Relaxed structures from a DFT study of an adlayer of CH3C on Si/Ti-terminated Ti5Si3(0001)

They can include metastable forms and reference structures, such as a clean host or a free molecule. Learned potentials proposed many of the starting structures, and made any amorphous part.

A slab (C2H3Si36Ti54, net moment 2.4 μB), relaxed in rev-vdW-DF2 with the first 48 atoms held:
95
Lattice="12.894 0 0 -6.447 11.1665 0 0 0 25" pbc="T T F"
Si 6.447 0.807 6
Si 2.525 1.458 6
Si 10.369 1.458 6
Ti 0 1.858 6
Ti 4.838 2.793 6
Ti 8.056 2.793 6
Si 0 4.529 6
Si 3.922 5.18 6
Si 8.972 5.18 6
Ti 6.447 5.58 6
Ti -1.609 6.515 6
Ti 1.609 6.515 6
Si 6.447 8.251 6
Si -2.525 8.902 6
Si 2.525 8.902 6
Ti 0 9.303 6
Ti -4.838 10.237 6
Ti 4.838 10.237 6
Ti 4.298 0 7.276
Ti 8.596 0 7.276
Ti -2.149 3.722 7.276
Ti 2.149 3.722 7.276
Ti -4.298 7.444 7.276
Ti 4.298 7.444 7.276
Ti 1.609 0.929 8.552
Ti 11.285 0.929 8.552
Ti 6.447 1.864 8.552
Si 3.922 2.264 8.552
Si 8.972 2.264 8.552
Si 0 2.915 8.552
Ti 4.838 4.651 8.552
Ti 8.056 4.651 8.552
Ti 0 5.586 8.552
Si -2.525 5.987 8.552
Si 2.525 5.987 8.552
Si 6.447 6.637 8.552
Ti -1.609 8.373 8.552
Ti 1.609 8.373 8.552
Ti 6.447 9.308 8.552
Si -3.922 9.709 8.552
Si 3.922 9.709 8.552
Si 0 10.36 8.552
Ti 4.298 0 9.829
Ti 8.596 0 9.829
Ti -2.149 3.722 9.829
Ti 2.149 3.722 9.829
Ti -4.298 7.444 9.829
Ti 4.298 7.444 9.829
Ti 1.577 6.525 11.029
Ti -0.004 9.278 11.027
Si 6.444 0.767 11.117
Si 2.531 1.462 11.06
Si 10.333 1.481 11.104
Ti -0.011 1.821 11.085
Ti 4.853 2.803 11.086
Ti 8.022 2.812 11.078
Si 0.005 4.487 11.085
Si 3.882 5.2 11.118
Si 9.011 5.201 11.105
Ti 6.446 5.54 11.082
Ti -1.562 6.545 11.057
Si 6.449 8.21 11.102
Si -2.557 8.929 11.083
Si 2.543 8.912 11.132
Ti -4.87 10.245 11.078
Ti 4.858 10.25 11.09
Ti 4.241 0.056 12.53
Ti 2.15 3.647 12.526
Ti 4.308 7.466 12.543
Ti 2.166 11.159 12.544
Ti -2.122 3.758 12.556
Ti -4.262 7.441 12.551
Ti 1.631 0.934 13.464
Ti 11.241 0.91 13.478
Ti 6.454 1.902 13.467
Ti 4.875 4.641 13.465
Ti 8.073 4.662 13.478
Ti 0.08 5.496 13.542
Ti 1.331 8.216 13.455
Ti -1.616 8.443 13.513
Ti 6.416 9.291 13.473
Si 2.558 5.954 13.563
Si -0.021 10.405 13.573
Si 3.969 2.299 13.737
Si 8.956 2.288 13.659
Si -0.009 2.82 13.696
Si -2.425 6.05 13.667
Si 6.46 6.613 13.667
Si -3.983 9.737 13.669
Si 3.914 9.704 13.698
C -0.711 7.062 14.61
H 0.261 5.322 15.616
C -0.266 6.322 15.837
H 0.484 6.88 16.419
H -1.099 6.038 16.5

A slab (C2H3Si36Ti54, net moment 2.5 μB), relaxed in rev-vdW-DF2 with the first 48 atoms held:
95
Lattice="12.894 0 0 -6.447 11.1665 0 0 0 25" pbc="T T F"
Si 6.447 0.807 6
Si 2.525 1.458 6
Si 10.369 1.458 6
Ti 0 1.858 6
Ti 4.838 2.793 6
Ti 8.056 2.793 6
Si 0 4.529 6
Si 3.922 5.18 6
Si 8.972 5.18 6
Ti 6.447 5.58 6
Ti -1.609 6.515 6
Ti 1.609 6.515 6
Si 6.447 8.251 6
Si -2.525 8.902 6
Si 2.525 8.902 6
Ti 0 9.303 6
Ti -4.838 10.237 6
Ti 4.838 10.237 6
Ti 4.298 0 7.276
Ti 8.596 0 7.276
Ti -2.149 3.722 7.276
Ti 2.149 3.722 7.276
Ti -4.298 7.444 7.276
Ti 4.298 7.444 7.276
Ti 1.609 0.929 8.552
Ti 11.285 0.929 8.552
Ti 6.447 1.864 8.552
Si 3.922 2.264 8.552
Si 8.972 2.264 8.552
Si 0 2.915 8.552
Ti 4.838 4.651 8.552
Ti 8.056 4.651 8.552
Ti 0 5.586 8.552
Si -2.525 5.987 8.552
Si 2.525 5.987 8.552
Si 6.447 6.637 8.552
Ti -1.609 8.373 8.552
Ti 1.609 8.373 8.552
Ti 6.447 9.308 8.552
Si -3.922 9.709 8.552
Si 3.922 9.709 8.552
Si 0 10.36 8.552
Ti 4.298 0 9.829
Ti 8.596 0 9.829
Ti -2.149 3.722 9.829
Ti 2.149 3.722 9.829
Ti -4.298 7.444 9.829
Ti 4.298 7.444 9.829
Ti -1.577 6.526 11.03
Ti 0.003 9.278 11.027
Si 6.45 0.767 11.117
Si 2.56 1.48 11.103
Si 10.362 1.463 11.062
Ti 0.01 1.821 11.086
Ti 4.871 2.812 11.08
Ti 8.041 2.803 11.085
Si -0.005 4.488 11.084
Si 3.882 5.202 11.107
Si 9.011 5.199 11.117
Ti 6.447 5.54 11.082
Ti 1.562 6.545 11.056
Si 6.445 8.211 11.102
Si -2.544 8.913 11.133
Si 2.556 8.929 11.082
Ti -4.858 10.249 11.089
Ti 4.869 10.245 11.08
Ti 8.653 0.053 12.53
Ti 10.746 3.65 12.527
Ti -4.308 7.464 12.543
Ti -2.166 11.162 12.544
Ti 2.121 3.754 12.555
Ti 4.263 7.445 12.55
Ti 1.652 0.91 13.477
Ti 11.263 0.935 13.464
Ti 6.441 1.902 13.467
Ti 8.019 4.641 13.464
Ti 4.82 4.663 13.479
Ti -0.079 5.499 13.541
Ti -1.336 8.219 13.455
Ti 1.613 8.44 13.513
Ti 6.478 9.292 13.472
Si -2.557 5.955 13.566
Si 0.021 10.404 13.573
Si 3.939 2.289 13.662
Si 8.926 2.298 13.733
Si 0.009 2.821 13.699
Si 2.428 6.048 13.663
Si 6.433 6.613 13.667
Si -3.912 9.703 13.694
Si 3.984 9.738 13.673
C 0.711 7.061 14.614
H -0.263 5.317 15.612
C 0.266 6.316 15.838
H -0.483 6.873 16.424
H 1.099 6.028 16.499

A slab (C2H3Si36Ti54, net moment 1.3 μB), relaxed in rev-vdW-DF2 with the first 48 atoms held:
95
Lattice="12.894 0 0 -6.447 11.1665 0 0 0 25" pbc="T T F"
Si 6.447 0.807 6
Si 2.525 1.458 6
Si 10.369 1.458 6
Ti 0 1.858 6
Ti 4.838 2.793 6
Ti 8.056 2.793 6
Si 0 4.529 6
Si 3.922 5.18 6
Si 8.972 5.18 6
Ti 6.447 5.58 6
Ti -1.609 6.515 6
Ti 1.609 6.515 6
Si 6.447 8.251 6
Si -2.525 8.902 6
Si 2.525 8.902 6
Ti 0 9.303 6
Ti -4.838 10.237 6
Ti 4.838 10.237 6
Ti 4.298 0 7.276
Ti 8.596 0 7.276
Ti -2.149 3.722 7.276
Ti 2.149 3.722 7.276
Ti -4.298 7.444 7.276
Ti 4.298 7.444 7.276
Ti 1.609 0.929 8.552
Ti 11.285 0.929 8.552
Ti 6.447 1.864 8.552
Si 3.922 2.264 8.552
Si 8.972 2.264 8.552
Si 0 2.915 8.552
Ti 4.838 4.651 8.552
Ti 8.056 4.651 8.552
Ti 0 5.586 8.552
Si -2.525 5.987 8.552
Si 2.525 5.987 8.552
Si 6.447 6.637 8.552
Ti -1.609 8.373 8.552
Ti 1.609 8.373 8.552
Ti 6.447 9.308 8.552
Si -3.922 9.709 8.552
Si 3.922 9.709 8.552
Si 0 10.36 8.552
Ti 4.298 0 9.829
Ti 8.596 0 9.829
Ti -2.149 3.722 9.829
Ti 2.149 3.722 9.829
Ti -4.298 7.444 9.829
Ti 4.298 7.444 9.829
Si 6.453 0.76 11.097
Si 2.572 1.476 11.09
Si 10.349 1.481 11.111
Ti 0.017 1.866 11.109
Ti 4.889 2.806 11.054
Ti 8.029 2.809 11.084
Si 0.002 4.507 11.113
Si 3.905 5.186 11.062
Si 9.002 5.202 11.106
Ti 6.448 5.55 11.07
Ti -1.601 6.538 11.067
Ti 1.599 6.529 11.097
Si 6.431 8.216 11.101
Si -2.566 8.924 11.087
Si 2.558 8.919 11.1
Ti -0.002 9.254 11.091
Ti -4.88 10.262 11.085
Ti 4.862 10.256 11.076
Ti 8.595 0.001 12.543
Ti -2.147 3.744 12.538
Ti 2.198 3.74 12.522
Ti 8.565 7.468 12.528
Ti -2.15 11.14 12.535
Ti 4.26 7.398 12.56
Ti 1.583 0.934 13.446
Ti 4.892 4.604 13.417
Ti 11.352 0.938 13.472
Ti 6.472 1.836 13.477
Ti 8.049 4.647 13.475
Ti -0.079 5.668 13.451
Ti -1.658 8.399 13.477
Ti 1.616 8.387 13.471
Ti 6.437 9.281 13.48
Si 3.98 2.249 13.621
Si 8.967 2.279 13.667
Si 0.026 2.993 13.688
Si -2.569 6.019 13.653
Si 2.416 5.989 13.728
Si 6.436 6.597 13.663
Si -3.974 9.739 13.683
Si 3.952 9.73 13.653
Si -0.001 10.316 13.677
C 1.281 4.475 14.431
C 1.613 4.138 15.889
H 2.397 3.367 15.974
H 0.721 3.774 16.426
H 1.966 5.034 16.425

A slab (C8H12Si36Ti54, net moment 1 μB), relaxed in rev-vdW-DF2 with the first 48 atoms held:
110
Lattice="12.894 0 0 -6.447 11.1665 0 0 0 25" pbc="T T F"
Si 6.447 0.807 6
Si 2.525 1.458 6
Si 10.369 1.458 6
Ti 0 1.858 6
Ti 4.838 2.793 6
Ti 8.056 2.793 6
Si 0 4.529 6
Si 3.922 5.18 6
Si 8.972 5.18 6
Ti 6.447 5.58 6
Ti -1.609 6.515 6
Ti 1.609 6.515 6
Si 6.447 8.251 6
Si -2.525 8.902 6
Si 2.525 8.902 6
Ti 0 9.303 6
Ti -4.838 10.237 6
Ti 4.838 10.237 6
Ti 4.298 0 7.276
Ti 8.596 0 7.276
Ti -2.149 3.722 7.276
Ti 2.149 3.722 7.276
Ti -4.298 7.444 7.276
Ti 4.298 7.444 7.276
Ti 1.609 0.929 8.552
Ti 11.285 0.929 8.552
Ti 6.447 1.864 8.552
Si 3.922 2.264 8.552
Si 8.972 2.264 8.552
Si 0 2.915 8.552
Ti 4.838 4.651 8.552
Ti 8.056 4.651 8.552
Ti 0 5.586 8.552
Si -2.525 5.987 8.552
Si 2.525 5.987 8.552
Si 6.447 6.637 8.552
Ti -1.609 8.373 8.552
Ti 1.609 8.373 8.552
Ti 6.447 9.308 8.552
Si -3.922 9.709 8.552
Si 3.922 9.709 8.552
Si 0 10.36 8.552
Ti 4.298 0 9.829
Ti 8.596 0 9.829
Ti -2.149 3.722 9.829
Ti 2.149 3.722 9.829
Ti -4.298 7.444 9.829
Ti 4.298 7.444 9.829
Ti 4.863 2.839 11.026
Ti 8.039 2.83 11.026
Si 0.001 4.571 11.029
Ti -1.598 6.566 10.991
Ti 1.594 6.571 10.998
Ti -4.855 10.284 11.025
Ti 4.857 10.279 11.025
Si 6.448 0.81 11.102
Si 2.579 1.496 11.146
Si 10.316 1.491 11.143
Ti -0.003 1.859 11.065
Si 3.843 5.204 11.146
Si 9.048 5.201 11.145
Ti 6.45 5.527 11.09
Si 6.446 8.259 11.074
Si -2.585 8.931 11.125
Si 2.587 8.931 11.122
Ti 0.001 9.268 11.08
Ti 4.467 7.395 12.532
Ti 8.422 7.398 12.524
Ti 2.042 11.134 12.546
Ti -2.051 11.15 12.532
Ti -1.856 3.725 12.647
Ti 1.871 3.729 12.645
Ti 6.459 2.282 13.419
Ti 6.447 9.672 13.436
Ti 11.126 0.747 13.544
Si 3.883 2.276 13.55
Si 9.044 2.264 13.544
Ti 8.143 4.611 13.538
Si -2.579 6.033 13.476
Ti -0.015 6.037 13.484
Si 2.554 6.036 13.503
Ti -1.639 8.374 13.526
Ti 1.67 8.382 13.518
Si -3.89 9.614 13.528
Ti 1.828 0.763 13.58
Ti 4.715 4.632 13.554
Si 3.896 9.62 13.56
Si 0.008 2.375 13.677
Si -0.016 10.277 13.739
Si 6.457 6.461 13.8
C -0.006 4.128 14.124
C -0.007 0.651 14.602
C 6.477 4.511 14.631
C -0.028 8.353 14.689
C -0.03 4.65 15.546
H 4.484 4.489 15.637
H -0.131 5.779 15.589
H 2.017 8.37 15.579
H 1.958 0.625 15.68
C 0.824 0.57 15.861
C 5.613 4.431 15.859
C 0.899 8.375 15.868
H -0.913 4.302 16.108
H 0.893 4.425 16.104
H 5.721 3.474 16.395
H -5.753 10.781 16.393
H 0.803 7.485 16.509
H 0.797 9.279 16.49
H 0.631 1.394 16.567
H 5.786 5.26 16.564

A slab (C8H12Si36Ti54, net moment 1 μB), relaxed in rev-vdW-DF2 with the first 48 atoms held:
110
Lattice="12.894 0 0 -6.447 11.1665 0 0 0 25" pbc="T T F"
Si 6.447 0.807 6
Si 2.525 1.458 6
Si 10.369 1.458 6
Ti 0 1.858 6
Ti 4.838 2.793 6
Ti 8.056 2.793 6
Si 0 4.529 6
Si 3.922 5.18 6
Si 8.972 5.18 6
Ti 6.447 5.58 6
Ti -1.609 6.515 6
Ti 1.609 6.515 6
Si 6.447 8.251 6
Si -2.525 8.902 6
Si 2.525 8.902 6
Ti 0 9.303 6
Ti -4.838 10.237 6
Ti 4.838 10.237 6
Ti 4.298 0 7.276
Ti 8.596 0 7.276
Ti -2.149 3.722 7.276
Ti 2.149 3.722 7.276
Ti -4.298 7.444 7.276
Ti 4.298 7.444 7.276
Ti 1.609 0.929 8.552
Ti 11.285 0.929 8.552
Ti 6.447 1.864 8.552
Si 3.922 2.264 8.552
Si 8.972 2.264 8.552
Si 0 2.915 8.552
Ti 4.838 4.651 8.552
Ti 8.056 4.651 8.552
Ti 0 5.586 8.552
Si -2.525 5.987 8.552
Si 2.525 5.987 8.552
Si 6.447 6.637 8.552
Ti -1.609 8.373 8.552
Ti 1.609 8.373 8.552
Ti 6.447 9.308 8.552
Si -3.922 9.709 8.552
Si 3.922 9.709 8.552
Si 0 10.36 8.552
Ti 4.298 0 9.829
Ti 8.596 0 9.829
Ti -2.149 3.722 9.829
Ti 2.149 3.722 9.829
Ti -4.298 7.444 9.829
Ti 4.298 7.444 9.829
Ti 4.857 2.838 11.024
Ti 8.034 2.833 11.029
Si -0.001 4.571 11.03
Ti -1.601 6.569 10.995
Ti 1.592 6.57 10.992
Ti -4.858 10.282 11.027
Ti 4.854 10.284 11.025
Si 6.447 0.81 11.102
Si 2.581 1.492 11.142
Si 10.319 1.496 11.146
Ti 0.004 1.859 11.066
Si 3.842 5.205 11.148
Si 9.046 5.201 11.145
Ti 6.447 5.527 11.091
Si 6.448 8.259 11.073
Si -2.586 8.933 11.118
Si 2.586 8.93 11.129
Ti 0 9.269 11.08
Ti 4.478 7.391 12.531
Ti 8.433 7.405 12.525
Ti -2.039 11.135 12.542
Ti 2.056 11.154 12.535
Ti 1.863 3.73 12.641
Ti -1.865 3.727 12.652
Ti 6.449 2.279 13.418
Ti 6.455 9.673 13.434
Ti 1.777 0.751 13.547
Si 3.865 2.265 13.531
Ti 8.147 4.622 13.542
Si -2.563 6.035 13.49
Ti 0.01 6.039 13.482
Si 2.571 6.038 13.488
Ti -1.665 8.382 13.512
Ti 1.641 8.379 13.532
Si 3.896 9.614 13.528
Ti 11.077 0.762 13.579
Si 9.025 2.28 13.567
Ti 4.721 4.625 13.552
Si -3.889 9.624 13.559
Si 0.002 2.377 13.678
Si 0.018 10.282 13.738
Si 6.463 6.465 13.798
C 0.002 4.13 14.126
C 0.017 0.653 14.603
C 6.478 4.519 14.634
C 0.027 8.362 14.69
C 0.025 4.658 15.546
H 4.482 4.496 15.635
H 0.113 5.788 15.582
H -2.02 8.379 15.572
H 10.944 0.624 15.679
C 12.077 0.574 15.862
C 5.61 4.445 15.86
C -0.905 8.39 15.866
H 0.911 4.32 16.107
H -0.895 4.427 16.108
H 5.722 3.494 16.405
H 5.762 10.787 16.397
H -0.81 7.505 16.514
H -0.81 9.3 16.48
H -0.628 1.401 16.565
H 5.777 5.282 16.559

A slab (C8H12Si36Ti54, net moment 1 μB), relaxed in rev-vdW-DF2 with the first 48 atoms held:
110
Lattice="12.894 0 0 -6.447 11.1665 0 0 0 25" pbc="T T F"
Si 6.447 0.807 6
Si 2.525 1.458 6
Si 10.369 1.458 6
Ti 0 1.858 6
Ti 4.838 2.793 6
Ti 8.056 2.793 6
Si 0 4.529 6
Si 3.922 5.18 6
Si 8.972 5.18 6
Ti 6.447 5.58 6
Ti -1.609 6.515 6
Ti 1.609 6.515 6
Si 6.447 8.251 6
Si -2.525 8.902 6
Si 2.525 8.902 6
Ti 0 9.303 6
Ti -4.838 10.237 6
Ti 4.838 10.237 6
Ti 4.298 0 7.276
Ti 8.596 0 7.276
Ti -2.149 3.722 7.276
Ti 2.149 3.722 7.276
Ti -4.298 7.444 7.276
Ti 4.298 7.444 7.276
Ti 1.609 0.929 8.552
Ti 11.285 0.929 8.552
Ti 6.447 1.864 8.552
Si 3.922 2.264 8.552
Si 8.972 2.264 8.552
Si 0 2.915 8.552
Ti 4.838 4.651 8.552
Ti 8.056 4.651 8.552
Ti 0 5.586 8.552
Si -2.525 5.987 8.552
Si 2.525 5.987 8.552
Si 6.447 6.637 8.552
Ti -1.609 8.373 8.552
Ti 1.609 8.373 8.552
Ti 6.447 9.308 8.552
Si -3.922 9.709 8.552
Si 3.922 9.709 8.552
Si 0 10.36 8.552
Ti 4.298 0 9.829
Ti 8.596 0 9.829
Ti -2.149 3.722 9.829
Ti 2.149 3.722 9.829
Ti -4.298 7.444 9.829
Ti 4.298 7.444 9.829
Ti 0.01 1.84 11.049
Ti 4.859 2.817 11.031
Ti 1.61 6.547 11.004
Ti -1.593 6.556 11.005
Ti -4.84 10.271 11.046
Ti 4.852 10.282 11.041
Si 6.437 0.784 11.067
Si 2.58 1.486 11.134
Si 10.316 1.494 11.138
Ti 8.004 2.831 11.06
Si -0.006 4.547 11.058
Si 9.035 5.202 11.139
Ti 6.45 5.577 11.076
Si 6.452 8.269 11.082
Si -2.557 8.919 11.073
Si 2.577 8.929 11.102
Ti 0.006 9.257 11.064
Si 3.864 5.192 11.216
Ti 8.512 0.009 12.524
Ti 4.418 7.457 12.503
Ti 8.538 7.475 12.485
Ti -2.092 11.092 12.523
Ti 1.907 3.711 12.642
Ti -1.97 3.715 12.656
Ti 6.438 9.685 13.436
Ti 6.393 1.845 13.525
Si 3.884 2.269 13.549
Ti 5.089 4.533 13.499
Si -2.546 6.032 13.526
Ti 0.045 6.014 13.493
Si 2.675 5.974 13.489
Ti 1.66 8.335 13.507
Ti -1.673 8.361 13.507
Ti 1.774 0.765 13.553
Ti 10.996 0.814 13.634
Si 8.879 2.333 13.635
Si -0.03 2.382 13.623
Ti 8.074 4.755 13.555
Si -3.913 9.637 13.647
Si 3.883 9.645 13.559
Si 6.469 6.676 13.702
Si 0.019 10.241 13.682
C 0.009 4.114 14.125
C -0.028 0.672 14.571
C 7.183 3.261 14.658
C 0.041 8.34 14.666
C 0.04 4.624 15.55
H 8.221 4.978 15.632
H 0.143 5.752 15.6
H -1.996 8.388 15.572
H 10.951 0.679 15.732
C 12.092 0.621 15.867
C 7.637 4.013 15.872
C -0.876 8.386 15.852
H 0.922 4.267 16.106
H -0.881 4.399 16.111
H 5.789 10.841 16.41
H 8.33 3.433 16.504
H 6.796 4.37 16.488
H -0.781 7.502 16.502
H -0.761 9.297 16.461
H -0.578 1.457 16.551

A slab (C12H18Si36Ti54, net moment 1.1 μB), relaxed in rev-vdW-DF2 with the first 48 atoms held:
120
Lattice="12.894 0 0 -6.447 11.1665 0 0 0 25" pbc="T T F"
Si 6.447 0.807 6
Si 2.525 1.458 6
Si 10.369 1.458 6
Ti 0 1.858 6
Ti 4.838 2.793 6
Ti 8.056 2.793 6
Si 0 4.529 6
Si 3.922 5.18 6
Si 8.972 5.18 6
Ti 6.447 5.58 6
Ti -1.609 6.515 6
Ti 1.609 6.515 6
Si 6.447 8.251 6
Si -2.525 8.902 6
Si 2.525 8.902 6
Ti 0 9.303 6
Ti -4.838 10.237 6
Ti 4.838 10.237 6
Ti 4.298 0 7.276
Ti 8.596 0 7.276
Ti -2.149 3.722 7.276
Ti 2.149 3.722 7.276
Ti -4.298 7.444 7.276
Ti 4.298 7.444 7.276
Ti 1.609 0.929 8.552
Ti 11.285 0.929 8.552
Ti 6.447 1.864 8.552
Si 3.922 2.264 8.552
Si 8.972 2.264 8.552
Si 0 2.915 8.552
Ti 4.838 4.651 8.552
Ti 8.056 4.651 8.552
Ti 0 5.586 8.552
Si -2.525 5.987 8.552
Si 2.525 5.987 8.552
Si 6.447 6.637 8.552
Ti -1.609 8.373 8.552
Ti 1.609 8.373 8.552
Ti 6.447 9.308 8.552
Si -3.922 9.709 8.552
Si 3.922 9.709 8.552
Si 0 10.36 8.552
Ti 4.298 0 9.829
Ti 8.596 0 9.829
Ti -2.149 3.722 9.829
Ti 2.149 3.722 9.829
Ti -4.298 7.444 9.829
Ti 4.298 7.444 9.829
Si 6.448 0.853 11.014
Ti 4.839 2.848 11.009
Ti 8.049 2.848 11.005
Si 0.001 4.575 11.014
Ti -1.608 6.57 11.009
Ti 1.602 6.57 11.004
Si 6.448 8.297 11.014
Ti -4.845 10.293 11.004
Ti 4.839 10.292 11.009
Ti 0 1.826 11.059
Ti 6.447 5.548 11.059
Ti -0.001 9.27 11.059
Si 2.597 1.49 11.162
Si 10.295 1.493 11.162
Si 3.848 5.215 11.162
Si 9.044 5.212 11.162
Si -2.599 8.937 11.162
Si 2.597 8.934 11.162
Ti -1.858 3.707 12.615
Ti 1.866 3.71 12.608
Ti 4.589 7.428 12.615
Ti 8.313 7.432 12.607
Ti -1.858 11.151 12.614
Ti 1.866 11.154 12.608
Ti 6.46 2.312 13.449
Ti 0.013 6.034 13.449
Ti 6.46 9.756 13.448
Si 3.823 2.227 13.493
Si 9.079 2.24 13.487
Si -2.624 5.95 13.494
Si 2.632 5.962 13.487
Si -3.814 9.684 13.487
Si 3.823 9.671 13.493
Ti 1.776 0.77 13.57
Ti 11.089 0.775 13.573
Si 0.007 2.387 13.648
Ti 4.643 4.497 13.573
Ti 8.224 4.492 13.57
Si 6.455 6.109 13.647
Ti -1.804 8.219 13.573
Ti 1.777 8.214 13.57
Si 0.008 9.831 13.647
C 6.45 0.409 14.095
C 0.003 4.131 14.095
C 6.451 7.853 14.094
C 0.009 0.732 14.656
C 6.456 4.454 14.656
C 0.01 8.177 14.656
C 6.485 0.921 15.519
C 0.04 4.644 15.519
C 6.488 8.365 15.518
H 6.596 2.045 15.564
H 0.154 5.768 15.563
H 6.597 9.489 15.563
H 10.904 0.782 15.668
H 4.458 4.505 15.668
H -1.988 8.23 15.669
C 12.033 0.784 15.892
C 5.587 4.508 15.892
C -0.859 8.232 15.892
H 7.368 0.56 16.073
H 5.564 0.697 16.082
H 0.922 4.28 16.073
H -0.881 4.423 16.083
H 7.372 8.005 16.071
H 5.568 8.14 16.083
H -0.72 1.695 16.496
H 5.712 3.633 16.547
H 5.728 5.42 16.495
H -0.734 7.357 16.548
H -0.718 9.145 16.494
H 5.712 11.074 16.547

A slab (C12H18Si36Ti54, net moment 1.1 μB), relaxed in rev-vdW-DF2 with the first 48 atoms held:
120
Lattice="12.894 0 0 -6.447 11.1665 0 0 0 25" pbc="T T F"
Si 6.447 0.807 6
Si 2.525 1.458 6
Si 10.369 1.458 6
Ti 0 1.858 6
Ti 4.838 2.793 6
Ti 8.056 2.793 6
Si 0 4.529 6
Si 3.922 5.18 6
Si 8.972 5.18 6
Ti 6.447 5.58 6
Ti -1.609 6.515 6
Ti 1.609 6.515 6
Si 6.447 8.251 6
Si -2.525 8.902 6
Si 2.525 8.902 6
Ti 0 9.303 6
Ti -4.838 10.237 6
Ti 4.838 10.237 6
Ti 4.298 0 7.276
Ti 8.596 0 7.276
Ti -2.149 3.722 7.276
Ti 2.149 3.722 7.276
Ti -4.298 7.444 7.276
Ti 4.298 7.444 7.276
Ti 1.609 0.929 8.552
Ti 11.285 0.929 8.552
Ti 6.447 1.864 8.552
Si 3.922 2.264 8.552
Si 8.972 2.264 8.552
Si 0 2.915 8.552
Ti 4.838 4.651 8.552
Ti 8.056 4.651 8.552
Ti 0 5.586 8.552
Si -2.525 5.987 8.552
Si 2.525 5.987 8.552
Si 6.447 6.637 8.552
Ti -1.609 8.373 8.552
Ti 1.609 8.373 8.552
Ti 6.447 9.308 8.552
Si -3.922 9.709 8.552
Si 3.922 9.709 8.552
Si 0 10.36 8.552
Ti 4.298 0 9.829
Ti 8.596 0 9.829
Ti -2.149 3.722 9.829
Ti 2.149 3.722 9.829
Ti -4.298 7.444 9.829
Ti 4.298 7.444 9.829
Si 6.447 0.853 11.015
Ti 4.835 2.843 11.006
Ti 8.045 2.854 11.008
Si -0.001 4.575 11.015
Ti -1.601 6.574 11.007
Ti 1.609 6.567 11.007
Si 6.449 8.297 11.014
Ti -4.844 10.291 11.003
Ti 4.841 10.294 11.009
Ti -0.001 1.825 11.059
Ti 6.446 5.548 11.06
Ti 0.001 9.27 11.061
Si 2.594 1.489 11.165
Si 10.293 1.494 11.156
Si 3.851 5.212 11.163
Si 9.046 5.215 11.159
Si -2.598 8.937 11.164
Si 2.598 8.935 11.16
Ti -1.87 3.711 12.611
Ti 1.856 3.709 12.611
Ti 4.592 7.434 12.612
Ti 8.316 7.428 12.612
Ti -1.859 11.148 12.614
Ti 1.866 11.159 12.609
Ti 6.431 2.314 13.449
Ti 0.021 6.037 13.448
Ti 6.455 9.758 13.45
Si 3.798 2.229 13.481
Si 9.054 2.241 13.503
Si -2.603 5.963 13.507
Si 2.653 5.952 13.477
Si -3.819 9.684 13.492
Si 3.82 9.674 13.489
Ti 1.76 0.767 13.568
Ti 11.075 0.781 13.572
Si -0.005 2.389 13.646
Ti 4.681 4.481 13.564
Ti 8.261 4.511 13.577
Ti -1.798 8.229 13.577
Ti 1.782 8.208 13.567
Si 6.442 6.111 13.65
Si 0.017 9.833 13.651
C 6.454 0.412 14.096
C 0 4.134 14.094
C 6.443 7.855 14.096
C -0.005 0.737 14.656
C 6.442 4.456 14.657
C 0.02 8.179 14.657
C 6.423 0.927 15.519
C 0.038 4.646 15.519
C 6.469 8.37 15.519
H 6.327 2.052 15.561
H 0.166 5.768 15.562
H 6.546 9.497 15.562
H 10.89 0.791 15.667
H 8.439 4.516 15.671
H -1.976 8.227 15.673
C 12.02 0.796 15.891
C 7.309 4.514 15.893
C -0.847 8.23 15.894
H 5.535 0.581 16.074
H 7.342 0.691 16.082
H 0.915 4.273 16.075
H -0.887 4.434 16.08
H 7.363 8.037 16.073
H 5.556 8.12 16.084
H -0.734 1.711 16.489
H 7.187 3.637 16.549
H 7.162 5.424 16.497
H -0.72 7.353 16.548
H -0.704 9.141 16.499
H 5.698 11.09 16.551
